Relaxed structures from a DFT study of Ta at the Σ13 (431)[-111] symmetric tilt grain boundary in bcc Mo

They can include metastable forms and reference structures, such as a clean host or a free molecule. Learned potentials proposed many of the starting structures, and made any amorphous part.

A periodic cell (Mo159Ta), relaxed in r2SCAN with the first 24 atoms held:
160
Lattice="10.9146 0 0 -4.5478 9.2756 0 0 0 25.2111" pbc="T T T"
Mo 1.447 1.663 0.618
Mo 4.175 1.663 0.618
Mo 6.904 1.663 0.618
Mo 9.633 1.663 0.618
Mo -2.049 4.208 0.898
Mo 0.68 4.208 0.898
Mo 3.409 4.208 0.898
Mo 6.138 4.208 0.898
Mo -2.865 6.838 1.715
Mo -0.137 6.838 1.715
Mo 2.592 6.838 1.715
Mo 5.321 6.838 1.715
Mo -0.591 2.2 23.496
Mo 2.138 2.2 23.496
Mo 4.866 2.2 23.496
Mo 7.595 2.2 23.496
Mo -4.323 8.845 24.313
Mo -1.594 8.845 24.313
Mo 1.135 8.845 24.313
Mo 3.864 8.845 24.313
Mo -0.827 6.301 24.593
Mo 1.902 6.301 24.593
Mo 4.63 6.301 24.593
Mo 7.359 6.301 24.593
Mo -3.892 9.246 2.329
Mo -1.164 9.245 2.33
Mo 1.565 9.246 2.329
Mo 4.294 9.245 2.328
Mo -0.262 2.522 2.942
Mo 2.466 2.522 2.942
Mo 5.195 2.522 2.942
Mo 7.924 2.522 2.943
Mo -1.119 4.981 3.456
Mo 1.609 4.981 3.456
Mo 4.338 4.981 3.455
Mo 7.067 4.982 3.455
Mo -2.051 7.486 4.16
Mo 0.678 7.484 4.158
Mo 3.406 7.486 4.158
Mo 6.135 7.484 4.157
Mo 1.585 0.715 4.776
Mo 4.314 0.716 4.774
Mo 7.043 0.715 4.774
Mo 9.773 0.715 4.776
Mo 0.663 3.219 5.377
Mo 3.392 3.218 5.377
Mo 6.12 3.219 5.377
Mo 8.849 3.22 5.375
Mo -0.216 5.707 5.968
Mo 2.513 5.706 5.968
Mo 5.242 5.708 5.966
Mo 7.97 5.707 5.968
Mo -3.877 8.223 6.639
Mo -1.148 8.221 6.634
Mo 1.578 8.221 6.635
Mo 4.309 8.222 6.635
Mo -0.212 1.436 7.23
Mo 2.518 1.433 7.231
Mo 5.248 1.431 7.231
Mo 7.976 1.433 7.229
Mo -1.131 3.935 7.835
Mo 1.595 3.936 7.831
Mo 4.326 3.932 7.833
Mo 7.054 3.936 7.831
Mo -2.047 6.444 8.44
Mo 0.683 6.446 8.441
Mo 3.413 6.442 8.44
Mo 6.138 6.441 8.444
Mo -2.982 8.943 9.139
Mo 2.483 8.946 9.147
Mo 5.208 8.946 9.147
Mo -0.253 8.952 9.155
Mo 0.727 2.12 9.681
Mo 3.449 2.136 9.671
Mo 6.178 2.131 9.666
Mo 8.902 2.128 9.665
Mo -0.214 4.687 10.266
Mo 2.529 4.688 10.259
Mo 5.26 4.687 10.272
Mo 7.979 4.683 10.273
Mo -1.239 7.089 10.88
Mo 1.496 7.088 10.881
Mo 4.22 7.09 10.887
Mo 6.951 7.098 10.892
Mo 5.285 0.449 11.729
Mo 7.967 0.436 11.711
Mo 10.675 0.442 11.738
Ta 2.533 0.455 11.823
Mo -1.006 2.99 11.989
Mo 4.457 3 11.986
Mo 7.195 2.989 11.99
Mo 1.713 3.051 11.993
Mo -3.304 7.558 13.247
Mo -0.566 7.556 13.224
Mo 2.17 7.585 13.223
Mo 4.893 7.59 13.229
Mo 0.198 5.05 13.537
Mo 5.653 5.041 13.529
Mo 8.385 5.028 13.535
Mo 2.941 5.054 13.536
Mo 1.031 2.411 14.307
Mo 3.751 2.411 14.308
Mo 6.48 2.417 14.316
Mo 9.216 2.414 14.318
Mo 2.039 0.001 14.939
Mo 4.764 0.007 14.917
Mo 7.5 0.013 14.93
Mo 10.233 0.009 14.938
Mo -1.579 6.735 15.564
Mo 1.15 6.741 15.56
Mo 3.876 6.741 15.558
Mo 6.601 6.732 15.563
Mo -0.717 4.274 16.07
Mo 2.01 4.277 16.067
Mo 4.736 4.275 16.069
Mo 7.466 4.274 16.07
Mo 0.21 1.775 16.766
Mo 2.937 1.773 16.763
Mo 5.663 1.773 16.76
Mo 8.394 1.774 16.764
Mo -3.424 8.549 17.384
Mo -0.694 8.551 17.382
Mo 2.032 8.552 17.379
Mo 4.761 8.551 17.385
Mo -2.499 6.046 17.988
Mo 0.23 6.047 17.988
Mo 2.957 6.047 17.989
Mo 5.685 6.045 17.988
Mo -1.618 3.56 18.577
Mo 1.111 3.56 18.577
Mo 3.839 3.559 18.576
Mo 6.568 3.559 18.577
Mo 2.045 1.05 19.246
Mo 4.773 1.05 19.244
Mo 7.501 1.051 19.245
Mo 10.231 1.051 19.245
Mo -1.621 7.841 19.837
Mo 1.107 7.841 19.837
Mo 3.835 7.841 19.837
Mo 6.564 7.84 19.839
Mo -0.698 5.337 20.439
Mo 2.03 5.337 20.439
Mo 4.758 5.337 20.439
Mo 7.487 5.337 20.44
Mo 0.218 2.836 21.053
Mo 2.947 2.836 21.053
Mo 5.676 2.836 21.052
Mo 8.405 2.836 21.053
Mo 1.149 0.333 21.758
Mo 3.877 0.333 21.758
Mo 6.606 0.334 21.758
Mo 9.335 0.333 21.758
Mo -2.542 7.152 22.269
Mo 0.187 7.152 22.269
Mo 2.916 7.152 22.269
Mo 5.644 7.152 22.269
Mo -1.619 4.604 22.884
Mo 1.11 4.604 22.884
Mo 3.838 4.604 22.884
Mo 6.567 4.604 22.883

A periodic cell (Mo159Ta), relaxed in r2SCAN with the first 24 atoms held:
160
Lattice="10.9146 0 0 -4.5478 9.2756 0 0 0 25.2111" pbc="T T T"
Mo 1.447 1.663 0.618
Mo 4.175 1.663 0.618
Mo 6.904 1.663 0.618
Mo 9.633 1.663 0.618
Mo -2.049 4.208 0.898
Mo 0.68 4.208 0.898
Mo 3.409 4.208 0.898
Mo 6.138 4.208 0.898
Mo -2.865 6.838 1.715
Mo -0.137 6.838 1.715
Mo 2.592 6.838 1.715
Mo 5.321 6.838 1.715
Mo -0.591 2.2 23.496
Mo 2.138 2.2 23.496
Mo 4.866 2.2 23.496
Mo 7.595 2.2 23.496
Mo -4.323 8.845 24.313
Mo -1.594 8.845 24.313
Mo 1.135 8.845 24.313
Mo 3.864 8.845 24.313
Mo -0.827 6.301 24.593
Mo 1.902 6.301 24.593
Mo 4.63 6.301 24.593
Mo 7.359 6.301 24.593
Mo -3.893 9.242 2.329
Mo -1.164 9.243 2.33
Mo 1.564 9.243 2.33
Mo 4.293 9.243 2.329
Mo -0.266 2.517 2.942
Mo 2.462 2.518 2.942
Mo 5.191 2.517 2.942
Mo 7.92 2.517 2.943
Mo -1.122 4.977 3.455
Mo 1.605 4.976 3.455
Mo 4.334 4.976 3.454
Mo 7.063 4.974 3.455
Mo -2.054 7.477 4.16
Mo 0.674 7.478 4.162
Mo 3.405 7.476 4.157
Mo 6.133 7.477 4.157
Mo 1.58 0.706 4.774
Mo 4.306 0.708 4.773
Mo 7.037 0.706 4.771
Mo 9.767 0.704 4.772
Mo 0.655 3.208 5.376
Mo 3.384 3.21 5.375
Mo 6.112 3.21 5.375
Mo 8.842 3.207 5.377
Mo -0.226 5.691 5.969
Mo 2.504 5.693 5.965
Mo 5.235 5.695 5.967
Mo 7.963 5.693 5.969
Mo -3.883 8.205 6.634
Mo -1.161 8.205 6.636
Mo 1.567 8.201 6.62
Mo 4.303 8.204 6.632
Mo -0.216 1.417 7.23
Mo 2.507 1.419 7.228
Mo 5.236 1.419 7.23
Mo 7.969 1.425 7.221
Mo -1.143 3.92 7.834
Mo 1.584 3.919 7.832
Mo 4.311 3.924 7.83
Mo 7.042 3.924 7.831
Mo -2.056 6.421 8.449
Mo 3.407 6.41 8.447
Mo 6.135 6.423 8.45
Mo 0.673 6.421 8.452
Mo -2.984 8.925 9.152
Mo -0.274 8.923 9.153
Ta 2.476 8.922 9.153
Mo 5.225 8.928 9.153
Mo 0.707 2.112 9.666
Mo 3.427 2.112 9.666
Mo 6.153 2.142 9.67
Mo 8.89 2.115 9.667
Mo 2.513 4.65 10.282
Mo -0.22 4.653 10.281
Mo 5.241 4.652 10.283
Mo 7.973 4.662 10.283
Mo 1.476 7.034 10.92
Mo -1.248 7.063 10.902
Mo 4.208 7.058 10.902
Mo 6.942 7.058 10.9
Mo 2.483 0.415 11.707
Mo 5.221 0.419 11.707
Mo 7.941 0.429 11.73
Mo 10.678 0.419 11.706
Mo -1.008 2.963 11.993
Mo 1.719 2.959 11.996
Mo 4.445 2.96 12
Mo 7.177 2.971 11.999
Mo -3.282 7.611 13.23
Mo -0.556 7.614 13.234
Mo 2.176 7.614 13.239
Mo 4.906 7.611 13.228
Mo 0.218 5.07 13.498
Mo 2.946 5.067 13.504
Mo 5.672 5.069 13.504
Mo 8.403 5.068 13.503
Mo 1.03 2.437 14.33
Mo 3.759 2.436 14.329
Mo 6.488 2.437 14.329
Mo 9.216 2.438 14.327
Mo 2.058 0.03 14.942
Mo 4.787 0.032 14.942
Mo 7.518 0.032 14.943
Mo 10.244 0.029 14.939
Mo -1.567 6.755 15.553
Mo 1.162 6.756 15.553
Mo 3.891 6.755 15.553
Mo 6.618 6.755 15.553
Mo -0.712 4.299 16.063
Mo 2.016 4.298 16.064
Mo 4.745 4.298 16.066
Mo 7.474 4.299 16.065
Mo 0.218 1.793 16.77
Mo 2.947 1.793 16.771
Mo 5.676 1.793 16.772
Mo 8.405 1.794 16.771
Mo -3.414 8.565 17.384
Mo -0.685 8.565 17.385
Mo 2.044 8.565 17.386
Mo 4.773 8.565 17.385
Mo -2.492 6.061 17.985
Mo 0.237 6.062 17.986
Mo 2.966 6.062 17.985
Mo 5.695 6.062 17.985
Mo -1.611 3.575 18.576
Mo 1.117 3.575 18.576
Mo 3.846 3.575 18.577
Mo 6.575 3.575 18.577
Mo 2.052 1.062 19.247
Mo 4.781 1.062 19.247
Mo 7.509 1.062 19.247
Mo 10.238 1.062 19.247
Mo -1.616 7.85 19.837
Mo 1.113 7.85 19.838
Mo 3.842 7.85 19.837
Mo 6.57 7.85 19.837
Mo -0.694 5.347 20.438
Mo 2.035 5.347 20.439
Mo 4.764 5.347 20.439
Mo 7.492 5.347 20.438
Mo 0.222 2.844 21.053
Mo 2.951 2.844 21.053
Mo 5.679 2.844 21.054
Mo 8.408 2.844 21.054
Mo 1.152 0.339 21.758
Mo 3.881 0.339 21.758
Mo 6.61 0.339 21.758
Mo 9.338 0.339 21.758
Mo -2.539 7.156 22.27
Mo 0.19 7.156 22.269
Mo 2.918 7.156 22.269
Mo 5.647 7.156 22.269
Mo -1.618 4.606 22.883
Mo 1.11 4.607 22.883
Mo 3.839 4.606 22.883
Mo 6.568 4.606 22.883

A periodic cell (Mo159Ta), relaxed in r2SCAN with the first 24 atoms held:
160
Lattice="10.9146 0 0 -4.5478 9.2756 0 0 0 25.2111" pbc="T T T"
Mo 1.447 1.663 0.618
Mo 4.175 1.663 0.618
Mo 6.904 1.663 0.618
Mo 9.633 1.663 0.618
Mo -2.049 4.208 0.898
Mo 0.68 4.208 0.898
Mo 3.409 4.208 0.898
Mo 6.138 4.208 0.898
Mo -2.865 6.838 1.715
Mo -0.137 6.838 1.715
Mo 2.592 6.838 1.715
Mo 5.321 6.838 1.715
Mo -0.591 2.2 23.496
Mo 2.138 2.2 23.496
Mo 4.866 2.2 23.496
Mo 7.595 2.2 23.496
Mo -4.323 8.845 24.313
Mo -1.594 8.845 24.313
Mo 1.135 8.845 24.313
Mo 3.864 8.845 24.313
Mo -0.827 6.301 24.593
Mo 1.902 6.301 24.593
Mo 4.63 6.301 24.593
Mo 7.359 6.301 24.593
Mo -3.895 9.244 2.33
Mo -1.165 9.242 2.329
Mo 1.564 9.243 2.327
Mo 4.292 9.242 2.325
Mo -0.267 2.516 2.942
Mo 2.463 2.517 2.941
Mo 5.191 2.517 2.941
Mo 7.92 2.517 2.942
Mo -1.125 4.976 3.455
Mo 1.604 4.976 3.456
Mo 4.332 4.975 3.455
Mo 7.061 4.976 3.454
Mo -2.056 7.478 4.157
Mo 0.673 7.476 4.158
Mo 3.401 7.479 4.158
Mo 6.129 7.478 4.159
Mo 1.58 0.706 4.771
Mo 4.308 0.706 4.771
Mo 7.037 0.706 4.772
Mo 9.764 0.708 4.775
Mo 0.655 3.211 5.371
Mo 3.386 3.208 5.373
Mo 6.112 3.209 5.374
Mo 8.839 3.212 5.373
Mo -0.23 5.698 5.967
Mo 2.502 5.693 5.97
Mo 5.23 5.695 5.967
Mo 7.959 5.696 5.968
Mo -3.89 8.202 6.631
Mo -1.157 8.206 6.63
Mo 1.569 8.205 6.635
Mo 4.294 8.204 6.636
Mo -0.23 1.413 7.21
Mo 2.507 1.417 7.229
Mo 5.238 1.417 7.225
Mo 7.958 1.416 7.226
Mo -1.147 3.92 7.83
Mo 1.589 3.936 7.817
Mo 4.315 3.921 7.831
Mo 7.038 3.925 7.83
Mo -2.06 6.43 8.448
Mo 0.671 6.427 8.448
Mo 3.401 6.425 8.449
Mo 6.125 6.421 8.447
Mo -2.978 8.895 9.134
Mo -0.254 8.924 9.148
Mo 2.466 8.923 9.149
Mo 5.195 8.924 9.147
Ta 0.697 2.111 9.673
Mo 3.447 2.11 9.665
Mo 6.157 2.11 9.665
Mo 8.864 2.11 9.662
Mo -0.227 4.671 10.286
Mo 2.512 4.659 10.285
Mo 5.241 4.661 10.283
Mo 7.962 4.661 10.283
Mo -1.242 7.065 10.897
Mo 1.488 7.07 10.896
Mo 4.212 7.065 10.895
Mo 6.941 7.064 10.898
Mo 2.489 0.424 11.704
Mo 5.215 0.415 11.705
Mo 7.937 0.416 11.703
Mo 10.662 0.409 11.707
Mo -1.008 2.971 12.001
Mo 1.737 2.98 12.021
Mo 4.456 2.966 11.999
Mo 7.174 2.965 11.997
Mo -3.273 7.609 13.23
Mo -0.548 7.614 13.228
Mo 2.182 7.612 13.23
Mo 4.912 7.617 13.227
Mo 0.214 5.072 13.512
Mo 2.953 5.072 13.513
Mo 5.678 5.07 13.506
Mo 8.405 5.069 13.505
Mo 1.034 2.435 14.338
Mo 3.769 2.436 14.335
Mo 6.494 2.437 14.33
Mo 9.221 2.436 14.328
Mo 2.064 0.03 14.941
Mo 4.793 0.03 14.942
Mo 7.521 0.029 14.941
Mo 10.25 0.029 14.946
Mo -1.564 6.757 15.554
Mo 1.164 6.758 15.554
Mo 3.893 6.756 15.553
Mo 6.622 6.756 15.553
Mo -0.71 4.299 16.066
Mo 2.02 4.299 16.067
Mo 4.749 4.298 16.067
Mo 7.478 4.298 16.067
Mo 0.222 1.794 16.772
Mo 2.951 1.793 16.773
Mo 5.68 1.793 16.773
Mo 8.408 1.793 16.771
Mo -3.409 8.565 17.386
Mo -0.681 8.566 17.386
Mo 2.048 8.566 17.386
Mo 4.776 8.565 17.386
Mo -2.489 6.062 17.986
Mo 0.24 6.063 17.986
Mo 2.969 6.063 17.987
Mo 5.697 6.062 17.986
Mo -1.608 3.575 18.578
Mo 1.12 3.575 18.578
Mo 3.849 3.575 18.578
Mo 6.578 3.575 18.578
Mo 2.054 1.062 19.248
Mo 4.783 1.062 19.248
Mo 7.512 1.062 19.248
Mo 10.24 1.062 19.248
Mo -1.614 7.85 19.838
Mo 1.115 7.85 19.838
Mo 3.844 7.85 19.838
Mo 6.572 7.85 19.838
Mo -0.692 5.347 20.439
Mo 2.037 5.347 20.439
Mo 4.766 5.347 20.439
Mo 7.494 5.347 20.439
Mo 0.224 2.844 21.054
Mo 2.953 2.844 21.054
Mo 5.681 2.844 21.054
Mo 8.409 2.844 21.054
Mo 1.154 0.339 21.758
Mo 3.882 0.339 21.758
Mo 6.611 0.339 21.758
Mo 9.34 0.339 21.758
Mo -2.538 7.157 22.27
Mo 0.191 7.156 22.27
Mo 2.919 7.156 22.27
Mo 5.648 7.156 22.27
Mo -1.617 4.606 22.884
Mo 1.111 4.606 22.883
Mo 3.84 4.606 22.883
Mo 6.568 4.606 22.884

A periodic cell (Mo159Ta), relaxed in r2SCAN with the first 24 atoms held:
160
Lattice="10.9146 0 0 -4.5478 9.2756 0 0 0 25.2111" pbc="T T T"
Mo 1.447 1.663 0.618
Mo 4.175 1.663 0.618
Mo 6.904 1.663 0.618
Mo 9.633 1.663 0.618
Mo -2.049 4.208 0.898
Mo 0.68 4.208 0.898
Mo 3.409 4.208 0.898
Mo 6.138 4.208 0.898
Mo -2.865 6.838 1.715
Mo -0.137 6.838 1.715
Mo 2.592 6.838 1.715
Mo 5.321 6.838 1.715
Mo -0.591 2.2 23.496
Mo 2.138 2.2 23.496
Mo 4.866 2.2 23.496
Mo 7.595 2.2 23.496
Mo -4.323 8.845 24.313
Mo -1.594 8.845 24.313
Mo 1.135 8.845 24.313
Mo 3.864 8.845 24.313
Mo -0.827 6.301 24.593
Mo 1.902 6.301 24.593
Mo 4.63 6.301 24.593
Mo 7.359 6.301 24.593
Mo -3.894 9.244 2.327
Mo -1.166 9.244 2.328
Mo 1.564 9.243 2.328
Mo 4.291 9.242 2.327
Mo -0.268 2.518 2.939
Mo 2.461 2.519 2.943
Mo 5.191 2.518 2.941
Mo 7.919 2.519 2.941
Mo -1.124 4.977 3.457
Mo 1.603 4.976 3.456
Mo 4.333 4.977 3.455
Mo 7.062 4.977 3.455
Mo -2.058 7.48 4.158
Mo 0.672 7.479 4.159
Mo 3.401 7.479 4.159
Mo 6.128 7.478 4.159
Mo 1.577 0.71 4.772
Mo 4.306 0.709 4.771
Mo 7.035 0.708 4.773
Mo 9.765 0.71 4.772
Mo 0.656 3.214 5.379
Mo 3.385 3.212 5.371
Mo 6.112 3.212 5.375
Mo 8.842 3.212 5.375
Mo -0.229 5.701 5.966
Mo 2.502 5.698 5.965
Mo 5.232 5.697 5.967
Mo 7.959 5.698 5.968
Mo -3.892 8.21 6.634
Mo -1.162 8.211 6.634
Mo 1.565 8.211 6.633
Mo 4.295 8.208 6.635
Mo -0.226 1.418 7.229
Mo 2.503 1.421 7.223
Mo 5.234 1.422 7.225
Mo 7.962 1.42 7.226
Mo -1.15 3.923 7.831
Mo 1.574 3.919 7.818
Mo 4.308 3.924 7.835
Mo 7.042 3.923 7.828
Mo -2.061 6.43 8.443
Mo 3.399 6.433 8.44
Mo 6.13 6.427 8.445
Mo 0.669 6.426 8.451
Mo -2.991 8.929 9.143
Mo -0.267 8.938 9.136
Mo 2.466 8.937 9.142
Mo 5.197 8.933 9.146
Mo 0.699 2.116 9.665
Mo 3.428 2.107 9.662
Mo 6.159 2.113 9.663
Mo 8.883 2.112 9.662
Mo -0.237 4.665 10.288
Ta 2.51 4.67 10.321
Mo 5.259 4.66 10.284
Mo 7.965 4.662 10.279
Mo -1.253 7.072 10.893
Mo 1.466 7.122 10.893
Mo 4.214 7.08 10.89
Mo 6.943 7.074 10.893
Mo 2.486 0.401 11.689
Mo 5.214 0.412 11.698
Mo 7.943 0.418 11.703
Mo 10.659 0.403 11.689
Mo 1.703 2.908 12.029
Mo -1.015 2.953 11.995
Mo 4.451 2.957 11.998
Mo 7.182 2.958 11.996
Mo -3.274 7.611 13.227
Mo -0.545 7.608 13.227
Mo 2.188 7.607 13.232
Mo 4.913 7.606 13.229
Mo 0.231 5.068 13.486
Mo 2.952 5.062 13.518
Mo 5.683 5.062 13.51
Mo 8.412 5.067 13.501
Mo 1.027 2.43 14.343
Mo 3.768 2.435 14.334
Mo 6.495 2.433 14.329
Mo 9.22 2.434 14.33
Mo 2.067 0.024 14.945
Mo 4.796 0.025 14.942
Mo 7.524 0.025 14.941
Mo 10.252 0.024 14.942
Mo -1.561 6.75 15.55
Mo 1.167 6.754 15.553
Mo 3.897 6.754 15.557
Mo 6.625 6.751 15.552
Mo -0.707 4.296 16.064
Mo 2.02 4.295 16.064
Mo 4.753 4.295 16.068
Mo 7.479 4.294 16.066
Mo 0.223 1.788 16.776
Mo 2.953 1.79 16.772
Mo 5.681 1.789 16.772
Mo 8.41 1.79 16.772
Mo -3.407 8.561 17.384
Mo -0.679 8.562 17.385
Mo 2.049 8.562 17.386
Mo 4.778 8.561 17.384
Mo -2.486 6.059 17.985
Mo 0.242 6.059 17.985
Mo 2.971 6.06 17.985
Mo 5.7 6.059 17.987
Mo -1.607 3.572 18.577
Mo 1.122 3.573 18.578
Mo 3.85 3.572 18.577
Mo 6.579 3.572 18.577
Mo 2.056 1.059 19.249
Mo 4.785 1.06 19.248
Mo 7.513 1.06 19.248
Mo 10.242 1.06 19.248
Mo -1.612 7.848 19.837
Mo 1.116 7.848 19.838
Mo 3.845 7.848 19.838
Mo 6.574 7.848 19.838
Mo -0.691 5.345 20.439
Mo 2.038 5.346 20.439
Mo 4.767 5.345 20.439
Mo 7.496 5.345 20.439
Mo 0.224 2.842 21.053
Mo 2.953 2.842 21.054
Mo 5.682 2.842 21.054
Mo 8.411 2.843 21.054
Mo 1.155 0.338 21.758
Mo 3.883 0.338 21.758
Mo 6.612 0.338 21.758
Mo 9.34 0.338 21.759
Mo -2.537 7.155 22.27
Mo 0.191 7.155 22.27
Mo 2.92 7.155 22.27
Mo 5.649 7.155 22.27
Mo -1.616 4.606 22.884
Mo 1.112 4.606 22.884
Mo 3.841 4.606 22.884
Mo 6.569 4.606 22.884

A periodic cell (Mo159Ta), relaxed in r2SCAN with the first 24 atoms held:
160
Lattice="10.9146 0 0 -4.5478 9.2756 0 0 0 25.2111" pbc="T T T"
Mo 1.447 1.663 0.618
Mo 4.175 1.663 0.618
Mo 6.904 1.663 0.618
Mo 9.633 1.663 0.618
Mo -2.049 4.208 0.898
Mo 0.68 4.208 0.898
Mo 3.409 4.208 0.898
Mo 6.138 4.208 0.898
Mo -2.865 6.838 1.715
Mo -0.137 6.838 1.715
Mo 2.592 6.838 1.715
Mo 5.321 6.838 1.715
Mo -0.591 2.2 23.496
Mo 2.138 2.2 23.496
Mo 4.866 2.2 23.496
Mo 7.595 2.2 23.496
Mo -4.323 8.845 24.313
Mo -1.594 8.845 24.313
Mo 1.135 8.845 24.313
Mo 3.864 8.845 24.313
Mo -0.827 6.301 24.593
Mo 1.902 6.301 24.593
Mo 4.63 6.301 24.593
Mo 7.359 6.301 24.593
Mo -3.894 9.241 2.328
Mo -1.165 9.241 2.327
Mo 1.563 9.241 2.327
Mo 4.292 9.242 2.328
Mo -0.267 2.515 2.94
Mo 2.461 2.515 2.941
Mo 5.19 2.515 2.941
Mo 7.918 2.514 2.94
Mo -1.126 4.972 3.454
Mo 1.603 4.973 3.455
Mo 4.332 4.972 3.454
Mo 7.061 4.973 3.453
Mo -2.057 7.474 4.16
Mo 0.671 7.473 4.159
Mo 3.401 7.473 4.158
Mo 6.13 7.473 4.157
Mo 1.576 0.701 4.771
Mo 4.305 0.701 4.772
Mo 7.034 0.702 4.773
Mo 9.761 0.701 4.773
Mo 0.652 3.204 5.374
Mo 3.381 3.204 5.371
Mo 6.112 3.203 5.373
Mo 8.839 3.205 5.373
Mo -0.228 5.69 5.967
Mo 2.502 5.689 5.966
Mo 5.229 5.689 5.967
Mo 7.958 5.689 5.967
Mo -3.891 8.199 6.634
Mo -1.164 8.2 6.632
Mo 1.566 8.199 6.629
Mo 4.298 8.197 6.628
Mo -0.227 1.409 7.225
Mo 2.503 1.41 7.226
Mo 5.227 1.413 7.222
Mo 7.958 1.405 7.229
Mo -1.153 3.908 7.828
Mo 1.579 3.908 7.824
Mo 4.312 3.911 7.823
Mo 7.036 3.911 7.829
Mo -2.065 6.413 8.447
Mo 0.661 6.41 8.437
Mo 6.126 6.415 8.445
Mo 3.394 6.417 8.454
Mo -2.994 8.919 9.144
Mo -0.262 8.915 9.144
Mo 2.474 8.929 9.122
Mo 5.198 8.916 9.144
Mo 0.692 2.097 9.66
Mo 3.422 2.107 9.658
Mo 6.152 2.104 9.659
Mo 8.883 2.103 9.661
Mo -0.228 4.639 10.277
Mo 2.52 4.613 10.263
Mo 5.24 4.645 10.283
Mo 7.957 4.644 10.28
Ta 1.465 7.042 10.925
Mo -1.277 7.053 10.905
Mo 4.223 7.051 10.899
Mo 6.937 7.054 10.895
Mo 2.471 0.409 11.689
Mo 5.201 0.407 11.679
Mo 7.93 0.396 11.68
Mo 10.664 0.41 11.693
Mo 7.173 2.948 11.995
Mo -1.017 2.951 11.993
Mo 1.714 2.95 11.996
Mo 4.447 2.952 11.995
Mo -3.281 7.623 13.231
Mo -0.55 7.632 13.232
Mo 4.919 7.627 13.232
Mo 2.203 7.66 13.276
Mo 0.233 5.099 13.475
Mo 2.953 5.087 13.49
Mo 5.681 5.076 13.491
Mo 8.413 5.079 13.492
Mo 1.034 2.45 14.33
Mo 3.763 2.451 14.332
Mo 6.493 2.451 14.335
Mo 9.225 2.452 14.332
Mo 2.066 0.041 14.943
Mo 10.257 0.042 14.947
Mo 4.793 0.047 14.952
Mo 7.535 0.05 14.956
Mo -1.56 6.764 15.551
Mo 1.167 6.766 15.557
Mo 3.904 6.761 15.558
Mo 6.628 6.763 15.552
Mo -0.705 4.311 16.062
Mo 2.02 4.31 16.061
Mo 4.751 4.309 16.064
Mo 7.48 4.309 16.063
Mo 0.227 1.803 16.774
Mo 2.952 1.805 16.773
Mo 5.683 1.804 16.774
Mo 8.413 1.807 16.778
Mo -3.405 8.574 17.386
Mo -0.679 8.575 17.387
Mo 2.052 8.574 17.39
Mo 4.781 8.573 17.388
Mo -2.485 6.071 17.985
Mo 0.243 6.07 17.986
Mo 2.972 6.07 17.986
Mo 5.702 6.07 17.987
Mo -1.605 3.583 18.576
Mo 1.123 3.583 18.577
Mo 3.851 3.583 18.577
Mo 6.58 3.584 18.578
Mo 2.057 1.069 19.248
Mo 4.785 1.069 19.249
Mo 7.514 1.069 19.25
Mo 10.243 1.069 19.249
Mo -1.611 7.855 19.838
Mo 1.117 7.856 19.839
Mo 3.846 7.856 19.84
Mo 6.575 7.856 19.838
Mo -0.69 5.352 20.439
Mo 2.039 5.352 20.439
Mo 4.767 5.352 20.439
Mo 7.497 5.351 20.439
Mo 0.225 2.848 21.054
Mo 2.953 2.848 21.054
Mo 5.682 2.848 21.055
Mo 8.411 2.848 21.055
Mo 1.155 0.342 21.758
Mo 3.884 0.342 21.758
Mo 6.612 0.342 21.758
Mo 9.341 0.342 21.758
Mo -2.537 7.159 22.27
Mo 0.192 7.159 22.27
Mo 2.92 7.159 22.27
Mo 5.649 7.158 22.27
Mo -1.617 4.608 22.884
Mo 1.112 4.608 22.884
Mo 3.84 4.608 22.884
Mo 6.569 4.608 22.883
